Relaxed structures from a DFT study of Ru(EtCp)(dmpd) adsorbed on Ru(0001) precovered with 0.6 (EtCp) per nm²

They can include metastable forms and reference structures, such as a clean host or a free molecule. Learned potentials proposed many of the starting structures, and made any amorphous part.

A slab (C21H29Ru101), relaxed in rev-vdW-DF2 with the first 50 atoms held:
151
Lattice="13.5531 0 0 -6.7765 11.7373 0 0 0 30" pbc="T T F"
Ru 0 1.565 6
Ru 2.711 1.565 6
Ru 5.421 1.565 6
Ru 8.132 1.565 6
Ru 10.842 1.565 6
Ru -1.355 3.912 6
Ru 1.355 3.912 6
Ru 4.066 3.912 6
Ru 6.777 3.912 6
Ru 9.487 3.912 6
Ru -2.711 6.26 6
Ru 0 6.26 6
Ru 2.711 6.26 6
Ru 5.421 6.26 6
Ru 8.132 6.26 6
Ru -4.066 8.607 6
Ru -1.355 8.607 6
Ru 1.355 8.607 6
Ru 4.066 8.607 6
Ru 6.776 8.607 6
Ru -5.421 10.955 6
Ru -2.711 10.955 6
Ru 0 10.955 6
Ru 2.711 10.955 6
Ru 5.421 10.955 6
Ru 1.355 0.782 8.138
Ru 4.066 0.782 8.138
Ru 6.777 0.782 8.138
Ru 9.487 0.782 8.138
Ru 12.198 0.782 8.138
Ru 0 3.13 8.138
Ru 2.711 3.13 8.138
Ru 5.421 3.13 8.138
Ru 8.132 3.13 8.138
Ru 10.843 3.13 8.138
Ru -1.355 5.477 8.138
Ru 1.355 5.477 8.138
Ru 4.066 5.477 8.138
Ru 6.777 5.477 8.138
Ru 9.487 5.477 8.138
Ru -2.711 7.825 8.138
Ru 0 7.825 8.138
Ru 2.711 7.825 8.138
Ru 5.421 7.825 8.138
Ru 8.132 7.825 8.138
Ru -4.066 10.172 8.138
Ru -1.355 10.172 8.138
Ru 1.355 10.172 8.138
Ru 4.066 10.172 8.138
Ru 6.777 10.172 8.138
Ru 0.002 1.56 10.271
Ru 2.708 1.562 10.271
Ru 5.429 1.561 10.273
Ru 8.132 1.563 10.274
Ru 10.844 1.567 10.278
Ru -1.363 3.91 10.278
Ru 1.353 3.917 10.268
Ru 4.068 3.915 10.257
Ru 6.77 3.909 10.279
Ru 9.488 3.912 10.271
Ru -2.712 6.261 10.27
Ru -0.003 6.265 10.283
Ru 2.709 6.266 10.267
Ru 5.417 6.259 10.272
Ru 8.134 6.26 10.281
Ru -4.066 8.608 10.274
Ru -1.355 8.607 10.269
Ru 1.355 8.608 10.283
Ru 4.067 8.617 10.278
Ru 6.775 8.605 10.275
Ru -2.71 10.947 10.284
Ru -5.422 10.953 10.271
Ru 0.003 10.952 10.279
Ru 2.715 10.955 10.287
Ru 5.412 10.95 10.284
Ru 1.33 0.752 12.325
Ru 6.78 0.787 12.323
Ru 12.24 0.804 12.33
Ru -0.028 3.137 12.326
Ru 2.681 3.115 12.332
Ru 8.143 3.149 12.329
Ru 10.846 3.153 12.336
Ru -1.352 5.473 12.341
Ru 1.312 5.509 12.33
Ru 6.818 5.505 12.326
Ru 9.489 5.471 12.343
Ru -2.707 7.824 12.341
Ru -0.013 7.811 12.338
Ru 2.71 7.808 12.324
Ru 5.446 7.831 12.331
Ru 8.129 7.826 12.343
Ru -1.366 10.15 12.331
Ru -4.079 10.158 12.338
Ru 6.797 10.158 12.338
Ru 4.075 0.731 12.355
Ru 9.494 0.82 12.377
Ru 5.445 3.133 12.389
Ru 4.08 5.475 12.403
Ru 1.335 10.152 12.376
Ru 4.093 10.161 12.381
H 4.051 0.387 14.285
H 8.809 0.651 14.311
H 1.174 10.876 14.317
C 2.868 3.266 14.476
C 3.106 4.707 14.463
C 4.525 4.946 14.519
H 12.738 0.892 14.634
C 4.167 2.614 14.561
C 5.191 3.625 14.552
H 3.151 7.479 14.563
H 2.343 5.419 14.785
H 6.478 1.051 14.905
H 1.979 2.832 14.941
C 9.66 0.851 15.005
C 4.314 1.205 15.049
H 6.172 3.483 15.007
H 4.978 5.827 14.975
C 1.479 10.05 15.002
C 2.8 9.517 15.149
C 3.996 10.328 15.062
C 10.823 0.033 15.169
H 9.759 1.906 15.271
H 0.654 9.386 15.27
H 4.928 9.811 15.312
C 12.135 0.659 15.545
C 2.978 8.069 15.497
C 5.67 0.85 15.634
H 3.506 1.02 15.782
H -1.058 11.519 15.888
H 2.075 7.664 15.976
H 11.978 1.616 16.063
H 3.854 7.9 16.141
H 5.974 11.727 16.164
H 5.878 1.442 16.539
Ru 2.574 11.099 16.596
H 8.002 1.532 18.073
H 0.044 10.842 18.104
C 8.503 0.581 18.236
C 1.103 11.037 18.256
C 9.91 0.39 18.447
H 10.66 1.178 18.496
H 4.746 9.073 18.5
C 2.118 10.05 18.477
H 5.519 10.662 18.497
H 1.958 8.976 18.55
C 3.388 10.718 18.596
C 4.698 10.08 18.946
C 4.902 9.984 20.464
H 5.867 9.516 20.703
H 4.106 9.383 20.929
H 4.88 10.982 20.926

A slab (C21H29Ru101), relaxed in rev-vdW-DF2 with the first 50 atoms held:
151
Lattice="13.5531 0 0 -6.7765 11.7373 0 0 0 30" pbc="T T F"
Ru 0 1.565 6
Ru 2.711 1.565 6
Ru 5.421 1.565 6
Ru 8.132 1.565 6
Ru 10.842 1.565 6
Ru -1.355 3.912 6
Ru 1.355 3.912 6
Ru 4.066 3.912 6
Ru 6.777 3.912 6
Ru 9.487 3.912 6
Ru -2.711 6.26 6
Ru 0 6.26 6
Ru 2.711 6.26 6
Ru 5.421 6.26 6
Ru 8.132 6.26 6
Ru -4.066 8.607 6
Ru -1.355 8.607 6
Ru 1.355 8.607 6
Ru 4.066 8.607 6
Ru 6.776 8.607 6
Ru -5.421 10.955 6
Ru -2.711 10.955 6
Ru 0 10.955 6
Ru 2.711 10.955 6
Ru 5.421 10.955 6
Ru 1.355 0.782 8.138
Ru 4.066 0.782 8.138
Ru 6.777 0.782 8.138
Ru 9.487 0.782 8.138
Ru 12.198 0.782 8.138
Ru 0 3.13 8.138
Ru 2.711 3.13 8.138
Ru 5.421 3.13 8.138
Ru 8.132 3.13 8.138
Ru 10.843 3.13 8.138
Ru -1.355 5.477 8.138
Ru 1.355 5.477 8.138
Ru 4.066 5.477 8.138
Ru 6.777 5.477 8.138
Ru 9.487 5.477 8.138
Ru -2.711 7.825 8.138
Ru 0 7.825 8.138
Ru 2.711 7.825 8.138
Ru 5.421 7.825 8.138
Ru 8.132 7.825 8.138
Ru -4.066 10.172 8.138
Ru -1.355 10.172 8.138
Ru 1.355 10.172 8.138
Ru 4.066 10.172 8.138
Ru 6.777 10.172 8.138
Ru -0.003 1.565 10.284
Ru 2.715 1.567 10.271
Ru 5.426 1.57 10.258
Ru 8.128 1.561 10.281
Ru 10.841 1.567 10.278
Ru -1.351 3.912 10.281
Ru 1.357 3.911 10.281
Ru 4.067 3.909 10.272
Ru 6.766 3.917 10.279
Ru 9.486 3.919 10.267
Ru -2.71 6.255 10.279
Ru 0.003 6.258 10.284
Ru 2.713 6.26 10.273
Ru 5.421 6.262 10.279
Ru 8.13 6.26 10.275
Ru -4.068 8.604 10.263
Ru -1.355 8.603 10.268
Ru 1.358 8.605 10.268
Ru 4.068 8.606 10.279
Ru 6.775 8.606 10.266
Ru -5.415 10.95 10.275
Ru 2.715 10.949 10.289
Ru -2.716 10.957 10.256
Ru -0.003 10.956 10.269
Ru 5.419 10.954 10.277
Ru 1.322 0.81 12.324
Ru 6.76 0.798 12.32
Ru 12.23 0.756 12.333
Ru 0.031 3.132 12.339
Ru 2.709 3.145 12.341
Ru 5.409 3.157 12.336
Ru -1.337 5.502 12.338
Ru 1.358 5.474 12.343
Ru 4.067 5.476 12.343
Ru 6.773 5.486 12.341
Ru 9.471 5.53 12.328
Ru -2.71 7.771 12.341
Ru 0.027 7.8 12.335
Ru 2.712 7.824 12.343
Ru 5.429 7.827 12.347
Ru 8.107 7.81 12.337
Ru 1.37 10.144 12.328
Ru 4.082 10.143 12.341
Ru 6.759 10.168 12.337
Ru 4.071 0.79 12.424
Ru 9.498 0.753 12.366
Ru 8.107 3.141 12.364
Ru 10.86 3.154 12.367
Ru -4.086 10.178 12.381
Ru -1.332 10.157 12.354
C 9.329 2.496 14.244
H 8.294 3.006 14.273
C -2.75 9.701 14.436
C 4.975 0.099 14.495
C 3.546 0.261 14.537
C -1.466 10.397 14.488
C -3.84 10.651 14.501
H 8.708 0.333 14.727
C 9.489 1.094 14.71
C 10.534 3.221 14.7
H -2.852 8.652 14.739
H 10.607 4.307 14.765
H 5.672 0.853 14.875
H 0.642 10.277 14.933
H 3.051 1.121 14.991
H -4.788 10.424 14.994
H -0.079 2.373 15.105
H -0.231 8.763 15.121
C -0.313 9.85 15.301
C 10.758 1.021 15.414
C 11.392 2.298 15.41
H -0.714 4.746 15.447
H 11.185 0.106 15.822
H 7.858 5.376 15.793
C -0.794 2.62 15.921
H 6.723 3.292 16.043
C -0.599 4.082 16.32
Ru 9.392 2.364 16.493
H 0.415 4.244 16.713
H -0.548 1.941 16.754
C 8.21 5.373 16.837
C -0.46 10.132 16.803
C 7.34 2.979 16.895
H 9.197 5.859 16.872
H -0.484 11.215 17.001
H -1.326 4.389 17.088
H -1.39 9.694 17.196
C 8.242 3.97 17.393
H 7.503 5.99 17.416
H 0.385 9.704 17.364
H 6.839 2.275 17.557
C 8.971 1.144 18.208
H 9.497 0.186 18.283
C 9.31 3.618 18.285
H 7.907 1.061 18.425
H 10.01 4.423 18.534
C 9.736 2.29 18.617
H 11.566 1.195 18.933
H 11.754 2.965 19.083
C 11.081 2.119 19.278
H 10.951 2.029 20.37

A slab (C21H29Ru101), relaxed in rev-vdW-DF2 with the first 50 atoms held:
151
Lattice="13.5531 0 0 -6.7765 11.7373 0 0 0 30" pbc="T T F"
Ru 0 1.565 6
Ru 2.711 1.565 6
Ru 5.421 1.565 6
Ru 8.132 1.565 6
Ru 10.842 1.565 6
Ru -1.355 3.912 6
Ru 1.355 3.912 6
Ru 4.066 3.912 6
Ru 6.777 3.912 6
Ru 9.487 3.912 6
Ru -2.711 6.26 6
Ru 0 6.26 6
Ru 2.711 6.26 6
Ru 5.421 6.26 6
Ru 8.132 6.26 6
Ru -4.066 8.607 6
Ru -1.355 8.607 6
Ru 1.355 8.607 6
Ru 4.066 8.607 6
Ru 6.776 8.607 6
Ru -5.421 10.955 6
Ru -2.711 10.955 6
Ru 0 10.955 6
Ru 2.711 10.955 6
Ru 5.421 10.955 6
Ru 1.355 0.782 8.138
Ru 4.066 0.782 8.138
Ru 6.777 0.782 8.138
Ru 9.487 0.782 8.138
Ru 12.198 0.782 8.138
Ru 0 3.13 8.138
Ru 2.711 3.13 8.138
Ru 5.421 3.13 8.138
Ru 8.132 3.13 8.138
Ru 10.843 3.13 8.138
Ru -1.355 5.477 8.138
Ru 1.355 5.477 8.138
Ru 4.066 5.477 8.138
Ru 6.777 5.477 8.138
Ru 9.487 5.477 8.138
Ru -2.711 7.825 8.138
Ru 0 7.825 8.138
Ru 2.711 7.825 8.138
Ru 5.421 7.825 8.138
Ru 8.132 7.825 8.138
Ru -4.066 10.172 8.138
Ru -1.355 10.172 8.138
Ru 1.355 10.172 8.138
Ru 4.066 10.172 8.138
Ru 6.777 10.172 8.138
Ru 0.001 1.564 10.271
Ru 2.711 1.57 10.273
Ru 5.429 1.565 10.264
Ru 8.131 1.567 10.27
Ru 10.847 1.566 10.278
Ru -1.361 3.909 10.278
Ru 1.349 3.917 10.264
Ru 4.066 3.911 10.259
Ru 6.776 3.909 10.27
Ru 9.488 3.912 10.27
Ru -2.713 6.262 10.272
Ru -0.004 6.266 10.284
Ru 2.708 6.264 10.269
Ru 5.418 6.256 10.273
Ru 8.133 6.26 10.283
Ru -4.066 8.605 10.273
Ru -1.358 8.606 10.267
Ru 1.352 8.61 10.283
Ru 4.065 8.619 10.278
Ru 6.776 8.608 10.276
Ru -2.712 10.949 10.28
Ru 5.413 10.95 10.285
Ru -5.423 10.953 10.274
Ru 0.003 10.953 10.281
Ru 2.714 10.955 10.287
Ru 4.075 0.736 12.32
Ru 1.349 0.762 12.329
Ru 6.759 0.797 12.319
Ru 12.242 0.802 12.334
Ru -0.023 3.131 12.332
Ru 8.143 3.144 12.328
Ru 10.848 3.154 12.334
Ru -1.353 5.473 12.343
Ru 1.306 5.502 12.332
Ru 6.821 5.492 12.327
Ru 9.491 5.471 12.345
Ru -2.708 7.825 12.342
Ru -0.016 7.808 12.335
Ru 2.709 7.811 12.325
Ru 5.447 7.836 12.331
Ru 8.128 7.826 12.343
Ru -4.071 10.17 12.34
Ru -1.378 10.166 12.332
Ru 6.796 10.16 12.339
Ru 9.494 0.819 12.372
Ru 2.708 3.106 12.361
Ru 5.431 3.114 12.446
Ru 4.085 5.487 12.37
Ru 1.329 10.155 12.374
Ru 4.087 10.157 12.381
H 8.773 0.712 14.281
H 1.078 10.979 14.272
C 3.066 4.568 14.442
C 3.151 3.118 14.484
C 4.403 5.128 14.491
H 12.687 0.819 14.624
C 4.587 2.766 14.582
C 5.336 3.988 14.557
H 2.792 7.463 14.579
H 2.164 5.116 14.733
H 4.522 0.626 14.887
C 9.642 0.864 14.968
H 2.384 2.515 14.976
H 6.345 4.082 14.964
H 4.635 6.081 14.967
C 1.326 10.133 14.956
H 6.111 1.355 15.144
C 2.615 9.537 15.143
C 3.853 10.282 15.07
C 3.979 11.72 15.149
H 9.799 1.913 15.23
H 0.46 9.521 15.22
C 5.031 1.519 15.306
H 4.752 9.72 15.341
C 12.093 0.549 15.531
C 2.701 8.084 15.506
H 1.784 7.747 16.011
H 11.974 1.481 16.104
H 3.578 7.864 16.133
H 5.926 11.568 16.099
Ru 2.443 11.154 16.564
C 4.729 1.609 16.81
H 3.652 1.741 16.993
H 5.048 0.692 17.326
H 5.253 2.465 17.265
H 7.646 1.505 17.917
H -0.071 10.713 18.045
C 8.235 0.615 18.123
C 0.96 11.018 18.208
C 9.654 0.564 18.362
H 10.328 1.419 18.381
C 2.055 10.145 18.498
H 5.384 11.074 18.525
H 1.995 9.065 18.621
H 4.763 9.42 18.588
C 3.256 10.931 18.593
C 4.614 10.436 18.988
C 4.799 10.425 20.512
H 5.799 10.061 20.783
H 4.678 11.436 20.928
H 4.054 9.774 20.993

A slab (C21H29Ru101), relaxed in rev-vdW-DF2 with the first 50 atoms held:
151
Lattice="13.5531 0 0 -6.7765 11.7373 0 0 0 30" pbc="T T F"
Ru 0 1.565 6
Ru 2.711 1.565 6
Ru 5.421 1.565 6
Ru 8.132 1.565 6
Ru 10.842 1.565 6
Ru -1.355 3.912 6
Ru 1.355 3.912 6
Ru 4.066 3.912 6
Ru 6.777 3.912 6
Ru 9.487 3.912 6
Ru -2.711 6.26 6
Ru 0 6.26 6
Ru 2.711 6.26 6
Ru 5.421 6.26 6
Ru 8.132 6.26 6
Ru -4.066 8.607 6
Ru -1.355 8.607 6
Ru 1.355 8.607 6
Ru 4.066 8.607 6
Ru 6.776 8.607 6
Ru -5.421 10.955 6
Ru -2.711 10.955 6
Ru 0 10.955 6
Ru 2.711 10.955 6
Ru 5.421 10.955 6
Ru 1.355 0.782 8.138
Ru 4.066 0.782 8.138
Ru 6.777 0.782 8.138
Ru 9.487 0.782 8.138
Ru 12.198 0.782 8.138
Ru 0 3.13 8.138
Ru 2.711 3.13 8.138
Ru 5.421 3.13 8.138
Ru 8.132 3.13 8.138
Ru 10.843 3.13 8.138
Ru -1.355 5.477 8.138
Ru 1.355 5.477 8.138
Ru 4.066 5.477 8.138
Ru 6.777 5.477 8.138
Ru 9.487 5.477 8.138
Ru -2.711 7.825 8.138
Ru 0 7.825 8.138
Ru 2.711 7.825 8.138
Ru 5.421 7.825 8.138
Ru 8.132 7.825 8.138
Ru -4.066 10.172 8.138
Ru -1.355 10.172 8.138
Ru 1.355 10.172 8.138
Ru 4.066 10.172 8.138
Ru 6.777 10.172 8.138
Ru -0.001 1.566 10.264
Ru 2.709 1.563 10.27
Ru 5.419 1.568 10.269
Ru 8.131 1.572 10.269
Ru 10.843 1.568 10.273
Ru -1.35 3.915 10.262
Ru 1.359 3.911 10.28
Ru 4.065 3.91 10.275
Ru 6.768 3.916 10.265
Ru 9.486 3.909 10.255
Ru -2.713 6.255 10.267
Ru 0 6.257 10.287
Ru 2.71 6.269 10.285
Ru 5.417 6.262 10.284
Ru 8.126 6.262 10.27
Ru -4.07 8.611 10.267
Ru -1.355 8.608 10.285
Ru 1.357 8.605 10.287
Ru 4.057 8.603 10.284
Ru 6.776 8.611 10.276
Ru -5.42 10.957 10.271
Ru -2.711 10.954 10.276
Ru -0.001 10.954 10.282
Ru 2.713 10.957 10.286
Ru 5.424 10.955 10.281
Ru 1.352 0.783 12.34
Ru 4.071 0.78 12.342
Ru 6.746 0.795 12.327
Ru 9.503 0.765 12.317
Ru 12.218 0.781 12.332
Ru 0.021 3.11 12.332
Ru 2.718 3.123 12.337
Ru 5.394 3.117 12.338
Ru 1.358 5.431 12.334
Ru -1.323 5.463 12.325
Ru 4.081 5.463 12.341
Ru 6.726 5.499 12.342
Ru 5.442 7.816 12.339
Ru -2.726 7.85 12.327
Ru 8.119 7.859 12.333
Ru -4.063 10.171 12.342
Ru -1.401 10.2 12.334
Ru 4.108 10.194 12.334
Ru 6.788 10.172 12.338
Ru 8.128 3.11 12.386
Ru 10.851 3.125 12.424
Ru 9.488 5.503 12.352
Ru -0.023 7.801 12.368
Ru 2.736 7.809 12.375
Ru 1.362 10.199 12.371
H 0.61 10.014 14.247
H -0.228 8.5 14.264
C 8.381 4.503 14.441
C 10.136 2.944 14.539
C 8.663 3.085 14.509
C 10.705 4.266 14.487
C 9.624 5.273 14.483
H 4.569 10.212 14.635
H 7.421 4.937 14.746
H 1.585 5.05 14.738
H -1.842 4.494 14.853
H -2.999 7.179 14.885
C 1.486 10.226 14.91
H 10.641 2.091 14.995
H 7.993 2.382 15.008
C 0.058 7.695 14.987
H 8.812 7.151 15.117
C 2.562 7.949 15.131
C 1.364 7.149 15.208
C 2.626 9.392 15.152
H 1.593 11.285 15.16
C 9.727 6.554 15.282
H -0.785 7.06 15.267
H 3.485 7.438 15.421
C 3.935 10.025 15.536
C 1.504 5.714 15.63
H 3.773 11.004 16.01
H 0.616 5.382 16.189
H 2.405 5.546 16.238
H 4.525 9.38 16.203
Ru 1.069 8.828 16.551
C -3.615 6.311 16.783
H 6.217 0.157 16.959
H -2.677 5.764 16.971
H 9.114 5.716 17.206
H -3.567 7.266 17.329
H 7.886 0.528 17.411
H -1.579 9.415 17.65
C 6.955 0.058 17.77
C -0.542 9.291 17.955
C 0.427 10.343 18.044
C 0.094 8.057 18.339
H -0.385 7.082 18.39
C 1.66 9.757 18.483
H 2.591 10.298 18.639
C 1.46 8.35 18.667
H 6.284 1.86 18.8
C 6.459 0.797 19.021
H 2.204 7.637 19.012
H 5.515 0.365 19.384
H 7.194 0.733 19.837

A slab (C21H29Ru101), relaxed in rev-vdW-DF2 with the first 50 atoms held:
151
Lattice="13.5531 0 0 -6.7765 11.7373 0 0 0 30" pbc="T T F"
Ru 0 1.565 6
Ru 2.711 1.565 6
Ru 5.421 1.565 6
Ru 8.132 1.565 6
Ru 10.842 1.565 6
Ru -1.355 3.912 6
Ru 1.355 3.912 6
Ru 4.066 3.912 6
Ru 6.777 3.912 6
Ru 9.487 3.912 6
Ru -2.711 6.26 6
Ru 0 6.26 6
Ru 2.711 6.26 6
Ru 5.421 6.26 6
Ru 8.132 6.26 6
Ru -4.066 8.607 6
Ru -1.355 8.607 6
Ru 1.355 8.607 6
Ru 4.066 8.607 6
Ru 6.776 8.607 6
Ru -5.421 10.955 6
Ru -2.711 10.955 6
Ru 0 10.955 6
Ru 2.711 10.955 6
Ru 5.421 10.955 6
Ru 1.355 0.782 8.138
Ru 4.066 0.782 8.138
Ru 6.777 0.782 8.138
Ru 9.487 0.782 8.138
Ru 12.198 0.782 8.138
Ru 0 3.13 8.138
Ru 2.711 3.13 8.138
Ru 5.421 3.13 8.138
Ru 8.132 3.13 8.138
Ru 10.843 3.13 8.138
Ru -1.355 5.477 8.138
Ru 1.355 5.477 8.138
Ru 4.066 5.477 8.138
Ru 6.777 5.477 8.138
Ru 9.487 5.477 8.138
Ru -2.711 7.825 8.138
Ru 0 7.825 8.138
Ru 2.711 7.825 8.138
Ru 5.421 7.825 8.138
Ru 8.132 7.825 8.138
Ru -4.066 10.172 8.138
Ru -1.355 10.172 8.138
Ru 1.355 10.172 8.138
Ru 4.066 10.172 8.138
Ru 6.777 10.172 8.138
Ru 0.005 1.563 10.273
Ru 2.71 1.563 10.272
Ru 5.421 1.564 10.275
Ru 8.13 1.562 10.27
Ru 10.84 1.561 10.275
Ru -1.353 3.916 10.26
Ru 1.35 3.907 10.278
Ru 4.067 3.911 10.279
Ru 6.772 3.912 10.28
Ru 9.485 3.916 10.271
Ru -2.716 6.267 10.264
Ru -0.004 6.262 10.27
Ru 2.713 6.26 10.283
Ru 5.42 6.261 10.274
Ru 8.128 6.261 10.281
Ru -4.065 8.609 10.277
Ru -1.357 8.607 10.271
Ru 1.352 8.606 10.279
Ru 4.064 8.609 10.276
Ru 6.778 8.609 10.275
Ru 5.421 10.949 10.283
Ru -5.421 10.954 10.275
Ru -2.708 10.956 10.273
Ru -0.004 10.956 10.275
Ru 2.709 10.954 10.277
Ru 1.398 0.763 12.337
Ru 4.068 0.782 12.343
Ru 6.781 0.783 12.344
Ru 9.45 0.76 12.333
Ru 2.736 3.129 12.336
Ru 5.421 3.126 12.345
Ru 8.106 3.126 12.334
Ru 10.823 3.118 12.336
Ru 1.393 5.503 12.325
Ru 4.064 5.472 12.343
Ru 6.781 5.474 12.342
Ru 9.45 5.511 12.33
Ru -2.711 7.85 12.341
Ru 0.003 7.841 12.337
Ru 2.706 7.827 12.342
Ru 5.421 7.822 12.343
Ru 8.135 7.823 12.341
Ru -4.064 10.174 12.337
Ru -1.353 10.172 12.342
Ru 1.357 10.17 12.343
Ru 4.049 10.163 12.336
Ru 6.794 10.158 12.332
Ru 12.207 0.733 12.359
Ru 0.023 3.137 12.392
Ru -1.344 5.482 12.406
H 12.233 0.425 14.304
C 11.075 3.292 14.466
C -2.245 4.741 14.464
C -0.829 4.981 14.525
C -1.17 2.647 14.56
C -0.156 3.664 14.557
H 1.151 1.024 14.843
H -2.993 5.46 14.803
H 10.2 2.849 14.95
H 5.665 8.265 14.895
H 0.829 3.525 15.003
H -0.387 5.872 14.973
H -3.425 7.763 14.974
C 12.539 1.239 15.056
H 7.999 8.733 15.116
H 6.388 5.159 15.194
C 0.357 0.87 15.602
H 5.131 9.755 15.707
H 11.757 1.07 15.821
H 8.916 4.528 15.872
C 5.448 8.711 15.885
H -2.579 8.988 15.946
H -6.385 11.55 15.9
C -3.162 8.053 16.01
C 6.778 5.092 16.21
C 7.954 8.65 16.212
H 4.589 8.178 16.32
H -2.502 7.286 16.442
H 0.61 1.488 16.477
C 8.117 4.752 16.573
C 6.645 8.65 16.798
C -4.386 8.263 16.867
H 10.767 3.675 17.263
C 6.04 5.308 17.415
Ru 7.611 6.816 17.37
H 4.985 5.565 17.481
H -2.604 5.393 17.667
C 8.222 4.752 18.001
C 10.75 4.399 18.092
C 6.482 8.454 18.211
C -4.347 7.979 18.274
C 6.932 5.099 18.527
H 5.458 8.239 18.537
H -3.441 7.462 18.612
H -1.976 4.147 18.771
C 9.414 4.368 18.831
H 7.043 9.047 18.932
H -4.721 8.687 19.012
H 9.24 3.348 19.22
H 6.668 5.14 19.581
H 9.454 5.024 19.715
